Relaxed crystal structures

Nd2GeS (C2/c), relaxed in r2SCAN+rVV10:
{"group": "C2/c", "cell": {"a": 8.379, "b": 16.706, "c": 7.257, "beta": 125.1}, "sites": [["Nd", "8f", 0.2488, 0.0627, 0.2496], ["Nd", "8f", 0.2496, 0.1878, 0.7494], ["Ge", "4e", 0, 0.4364, 0.25], ["Ge", "4e", 0, 0.6882, 0.25], ["S", "4e", 0, 0.1868, 0.25], ["S", "4e", 0, 0.9382, 0.25]]}

NaLa3GeS3 (I4132), relaxed in r2SCAN+rVV10:
{"group": "I4_132", "cell": {"a": 11.984}, "sites": [["Ge", "8a", 0.125, 0.125, 0.125], ["Na", "8b", 0.875, 0.875, 0.875], ["La", "24g", 0.125, 0.128, 0.378], ["S", "24h", 0.125, 0.3731, 0.8769]]}

Li3GeS (R-3m), relaxed in r2SCAN+rVV10:
{"group": "R-3m", "cell": {"a": 4.019, "c": 34.862}, "sites": [["Li", "6c", 0, 0, 0.0497], ["Li", "6c", 0, 0, 0.4294], ["Li", "6c", 0, 0, 0.1903], ["Ge", "6c", 0, 0, 0.3493], ["S", "6c", 0, 0, 0.1197]]}

Li5GeS2 (P-3m1), relaxed in r2SCAN+rVV10:
{"group": "P-3m1", "cell": {"a": 4.018, "c": 18.154}, "sites": [["Ge", "2d", "1/3", "2/3", 0.0306], ["Li", "2c", 0, 0, 0.0949], ["Li", "2d", "1/3", "2/3", 0.1846], ["Li", "2d", "1/3", "2/3", 0.7257], ["Li", "2c", 0, 0, 0.365], ["Li", "2d", "1/3", "2/3", 0.455], ["S", "2c", 0, 0, 0.2296], ["S", "2d", "1/3", "2/3", 0.5902]]}

Li5GeS2 (P-3m1), relaxed in r2SCANh:
{"group": "P-3m1", "cell": {"a": 4.022, "c": 18.222}, "sites": [["Ge", "2d", "1/3", "2/3", 0.0302], ["Li", "2c", 0, 0, 0.0955], ["Li", "2d", "1/3", "2/3", 0.1849], ["Li", "2d", "1/3", "2/3", 0.7252], ["Li", "2c", 0, 0, 0.3651], ["Li", "2d", "1/3", "2/3", 0.455], ["S", "2c", 0, 0, 0.2299], ["S", "2d", "1/3", "2/3", 0.59]]}

Ca4Ge2S3 (P-3m1), relaxed in r2SCAN+rVV10:
{"group": "P-3m1", "cell": {"a": 4.003, "c": 14.742}, "sites": [["Ge", "2d", "1/3", "2/3", 0.0353], ["Ca", "2c", 0, 0, 0.1674], ["S", "2d", "1/3", "2/3", 0.7223], ["Ca", "2d", "1/3", "2/3", 0.3889], ["S", "1b", 0, 0, 0.5]]}

Sr4Al2Ge2S3 (P-3m1), relaxed in r2SCAN+rVV10:
{"group": "P-3m1", "cell": {"a": 4.232, "c": 17.887}, "sites": [["Al", "2d", "1/3", "2/3", 0.0516], ["Ge", "2d", "1/3", "2/3", 0.9057], ["Sr", "2c", 0, 0, 0.2077], ["S", "2d", "1/3", "2/3", 0.305], ["Sr", "2d", "1/3", "2/3", 0.5975], ["S", "1b", 0, 0, 0.5]]}

Ca4Ge2S3 (R-3m), relaxed in r2SCAN+rVV10:
{"group": "R-3m", "cell": {"a": 3.99, "c": 45.157}, "sites": [["Ge", "6c", 0, 0, 0.3211], ["Ca", "6c", 0, 0, 0.3912], ["S", "6c", 0, 0, 0.0939], ["Ca", "6c", 0, 0, 0.203], ["S", "3b", 0, 0, 0.5]]}

Sr2Ca2Ge2S3 (R-3m), relaxed in r2SCAN+rVV10:
{"group": "R-3m", "cell": {"a": 4.094, "c": 46.564}, "sites": [["Ge", "6c", 0, 0, 0.3215], ["Ca", "6c", 0, 0, 0.389], ["S", "6c", 0, 0, 0.0897], ["Sr", "6c", 0, 0, 0.2051], ["S", "3b", 0, 0, 0.5]]}

Ca4Ge2S3 (P63/mmc), relaxed in r2SCAN+rVV10:
{"group": "P6_3/mmc", "cell": {"a": 3.976, "c": 30.438}, "sites": [["Ge", "4f", "1/3", "2/3", 0.9819], ["Ca", "4f", "1/3", "2/3", 0.0859], ["S", "4e", 0, 0, 0.1396], ["Ca", "4f", "1/3", "2/3", 0.8063], ["S", "2c", "1/3", "2/3", 0.25]]}

Ca7Ge2S6 (R-3m), relaxed in r2SCAN+rVV10:
{"group": "R-3m", "cell": {"a": 3.978, "c": 75.652}, "sites": [["Ge", "6c", 0, 0, 0.3261], ["Ca", "6c", 0, 0, 0.3679], ["S", "6c", 0, 0, 0.0561], ["Ca", "6c", 0, 0, 0.2554], ["S", "6c", 0, 0, 0.4339], ["Ca", "6c", 0, 0, 0.2102], ["S", "6c", 0, 0, 0.1449], ["Ca", "3b", 0, 0, 0.5]]}

Ca7Ge2S6 (R-3m), relaxed in r2SCAN:
{"group": "R-3m", "cell": {"a": 3.994, "c": 75.907}, "sites": [["Ge", "6c", 0, 0, 0.3261], ["Ca", "6c", 0, 0, 0.3679], ["S", "6c", 0, 0, 0.0561], ["Ca", "6c", 0, 0, 0.2554], ["S", "6c", 0, 0, 0.4339], ["Ca", "6c", 0, 0, 0.2102], ["S", "6c", 0, 0, 0.1449], ["Ca", "3b", 0, 0, 0.5]]}

Ca7Ge2S6 (R-3m), relaxed in r2SCAN+rVV10:
{"group": "R-3m", "cell": {"a": 3.998, "c": 74.625}, "sites": [["Ge", "6c", 0, 0, 0.326], ["Ca", "6c", 0, 0, 0.3683], ["S", "6c", 0, 0, 0.0568], ["Ca", "6c", 0, 0, 0.2546], ["S", "6c", 0, 0, 0.4341], ["Ca", "6c", 0, 0, 0.1227], ["S", "6c", 0, 0, 0.1886], ["Ca", "3b", 0, 0, 0.5]]}

Ca7Ge2S6 (R-3m), relaxed in r2SCAN+rVV10:
{"group": "R-3m", "cell": {"a": 3.998, "c": 149.271}, "sites": [["Ca", "3a", 0, 0, 0], ["Ge", "6c", 0, 0, 0.0211], ["Ge", "6c", 0, 0, 0.347], ["Ca", "6c", 0, 0, 0.3683], ["S", "6c", 0, 0, 0.2876], ["Ca", "6c", 0, 0, 0.0568], ["S", "6c", 0, 0, 0.4011], ["Ca", "6c", 0, 0, 0.2545], ["S", "6c", 0, 0, 0.0898], ["Ca", "6c", 0, 0, 0.4341], ["S", "6c", 0, 0, 0.2216], ["Ca", "6c", 0, 0, 0.1227], ["S", "6c", 0, 0, 0.467], ["Ca", "6c", 0, 0, 0.1886], ["S", "6c", 0, 0, 0.1557], ["Ca", "3b", 0, 0, 0.5]]}
